Relaxed point defects in TaCu3Se2S2 (Cmm2)

Each is one defect in a periodic cell, named by the atoms that it adds and removes. Nearby atoms may have rearranged, and its site needn't be the most stable one. Unless it was free, the lattice is the bulk crystal's, which may come from another functional.

As in place of one Se atom (AsCu36S24Se23Ta12, charge -1), relaxed in r2SCAN:
96
Lattice="-7.7718 0 -11.1487 7.7718 0 -11.1487 3.8859 -12.0223 -5.5743" pbc="T T T"
Cu 3.95 -12.019 -25.055
S 3.884 -10.149 -23.62
Cu 1.943 -10.018 -22.339
Cu 5.822 -10.01 -22.341
Ta 0.002 -8.014 -22.27
Cu 1.94 -6.004 -22.334
Ta 0.023 0 -22.257
Se 2.01 -8.013 -20.885
Se 5.77 -8.012 -20.878
Se 1.884 -3.999 -20.888
Cu 0.011 -8.015 -19.46
Cu 3.881 -4.017 -19.461
S 0.006 -9.887 -18.05
S 7.767 -9.893 -18.05
S -0.004 -6.137 -18.05
S 3.885 -10.151 -18.047
S 3.884 -5.888 -18.044
S 3.88 -2.144 -18.046
S -0.002 -1.871 -18.048
Cu 1.941 -10.022 -16.767
Cu 5.828 -10.022 -16.765
Cu 9.711 -10.041 -16.776
Cu -1.946 -6.019 -16.76
Cu 1.938 -6.012 -16.764
Cu 5.827 -6.019 -16.761
Cu -1.942 -2.007 -16.764
Cu 1.935 -2.012 -16.768
Cu -1.914 -10.072 -16.735
Ta -0.004 -8.018 -16.704
Ta 7.779 -8.026 -16.697
Ta -3.884 -4.01 -16.695
Ta 3.888 -4.013 -16.695
Ta -0.005 0 -16.705
Se -2.001 -8.024 -15.314
Se 2.003 -8.017 -15.31
Se 5.776 -8.021 -15.302
Se 9.785 -8.026 -15.317
Se -1.877 -4.011 -15.31
Se 1.884 -4.01 -15.304
Se 5.896 -4.008 -15.309
Se -2.007 -0.001 -15.306
Se 2.005 0 -15.318
Cu -0.004 -8.005 -13.887
Cu 7.79 -8.012 -13.885
Cu -3.876 -4.009 -13.886
Cu 3.893 -4.001 -13.885
Cu 0.005 -0.001 -13.888
S 3.882 -10.15 -12.47
S -0.006 -9.878 -12.472
S 7.771 -9.886 -12.472
S -0.002 -6.134 -12.47
S 7.77 -6.139 -12.469
S -3.891 -5.887 -12.476
S 3.885 -5.876 -12.47
S -3.879 -2.137 -12.476
S 3.881 -2.13 -12.474
S -0.001 -1.874 -12.473
S 7.774 -1.888 -12.479
Cu 1.936 -10.024 -11.19
Cu 5.828 -10.021 -11.187
Cu -1.949 -6.012 -11.19
Cu 1.942 -6.004 -11.186
Cu 5.827 -6.011 -11.185
Cu -5.799 -1.95 -11.159
Cu -1.944 -2.004 -11.192
Cu 1.941 -2.004 -11.191
Cu 5.825 -1.983 -11.198
Ta 0.003 -8.009 -11.121
Ta -3.891 -4.005 -11.129
Ta 3.893 -3.998 -11.122
Ta 0.002 -0.001 -11.119
Se 2.011 -8.016 -9.736
Se 5.772 -8.016 -9.73
Se -1.884 -4.008 -9.735
Se 1.89 -4.003 -9.727
Se 5.899 -3.999 -9.741
As -5.729 0 -9.721
Se -2.005 -0.001 -9.735
Se 2.009 -0.002 -9.733
Se 5.758 0.001 -9.713
Cu 0.008 -8.021 -8.311
Cu 3.903 -4.012 -8.31
Cu -0.001 -0.002 -8.311
S 3.889 -10.137 -6.907
S 0 -6.147 -6.896
S 3.885 -5.884 -6.895
S 3.886 -2.138 -6.897
S -0.004 -1.874 -6.895
Cu 1.942 -6.014 -5.611
Cu -1.951 -2 -5.615
Cu 1.942 -2.002 -5.613
Ta -0.002 -0.001 -5.541
Se 1.885 -4.007 -4.156
Se -2.009 -0.001 -4.16
Se 2.001 -0.001 -4.155
Cu -0.008 -0.002 -2.728

As in place of one Se atom (AsCu36S24Se23Ta12, atomic moments summing to 0.7 μB), relaxed in r2SCAN:
96
Lattice="-7.7718 0 -11.1487 7.7718 0 -11.1487 3.8859 -12.0223 -5.5743" pbc="T T T"
S 3.916 -10.186 -23.644
Cu 1.958 -10.042 -22.383
Cu 5.84 -10.038 -22.339
Ta 0.009 -8.018 -22.28
Cu 1.94 -5.994 -22.335
Se 2.03 -8.022 -20.916
Se 5.771 -8.025 -20.885
Se 1.894 -3.978 -20.872
Cu 0.035 -7.993 -19.475
Cu 3.911 -4.026 -19.452
Cu 0.075 -0.051 -19.491
S 0.036 -9.874 -18.086
S 7.76 -9.882 -18.052
S 3.891 -10.153 -18.05
S -0.002 -6.134 -18.043
S 3.884 -5.892 -18.039
S 3.887 -2.149 -18.045
S -0.008 -1.888 -18.041
Cu -1.894 -10.1 -16.801
Cu 1.95 -10.026 -16.764
Cu 5.827 -10.017 -16.758
Cu 9.688 -10.014 -16.764
Cu -1.956 -6.043 -16.757
Cu 1.94 -6.007 -16.755
Cu 5.826 -6.02 -16.758
Cu -1.942 -2.019 -16.756
Cu 1.94 -2.028 -16.764
Ta 11.618 -11.981 -16.686
Ta 0.019 -8.021 -16.71
Ta 7.77 -8.012 -16.697
Ta -3.891 -4.012 -16.69
Ta 3.895 -4.017 -16.687
Ta 0.01 -0.016 -16.694
As -1.869 -12.001 -15.301
Se 1.894 -12.02 -15.298
Se 9.622 -12.006 -15.277
Se -1.984 -8.079 -15.323
Se 2.015 -8.017 -15.31
Se 5.771 -8.018 -15.297
Se 9.78 -8.009 -15.313
Se -1.886 -4.028 -15.299
Se 1.892 -4.014 -15.29
Se 5.905 -4.011 -15.305
Se -1.998 -0.003 -15.31
Se 2.017 -0.019 -15.305
Cu 0.01 -8.012 -13.889
Cu 7.788 -8.015 -13.889
Cu -3.891 -3.993 -13.883
Cu 3.909 -4.009 -13.879
Cu 0.013 -0.008 -13.885
S 3.889 -10.15 -12.472
S 0.009 -9.888 -12.475
S 7.766 -9.89 -12.482
S -0.003 -6.14 -12.472
S 7.771 -6.14 -12.475
S -3.893 -5.863 -12.468
S 3.887 -5.88 -12.466
S -3.872 -2.123 -12.475
S 3.882 -2.136 -12.473
S 0.001 -1.879 -12.471
S 7.75 -1.831 -12.468
Cu 1.945 -10.018 -11.186
Cu 5.83 -10.019 -11.184
Cu -1.948 -6.013 -11.186
Cu 1.94 -6.002 -11.184
Cu 5.83 -6.015 -11.184
Cu -5.829 -1.996 -11.212
Cu -1.938 -1.999 -11.183
Cu 1.942 -2.01 -11.184
Cu 5.811 -1.98 -11.176
Ta 0.005 -8.016 -11.124
Ta -3.87 -3.992 -11.113
Ta 3.895 -4.005 -11.118
Ta 0.011 -0.003 -11.121
Se 5.893 -12.018 -9.729
Se 2.011 -8.011 -9.734
Se 5.786 -8.015 -9.727
Se -1.862 -4.006 -9.728
Se 1.895 -4.006 -9.72
Se 5.904 -4 -9.735
Se 2.017 -0.002 -9.734
Cu 3.884 -11.982 -8.317
Cu 0.008 -8.012 -8.315
Cu 3.909 -4.005 -8.305
Cu 0.015 -0.001 -8.311
S 3.862 -10.113 -6.906
S -0.006 -6.139 -6.9
S 3.879 -5.88 -6.897
S 3.887 -2.138 -6.888
S -0.001 -1.875 -6.897
Cu 1.934 -6.005 -5.613
Cu -1.945 -2.006 -5.612
Cu 1.94 -2.003 -5.61
Ta 0.001 -0.001 -5.547
Se 1.873 -4.004 -4.154
Se -2.007 0 -4.16
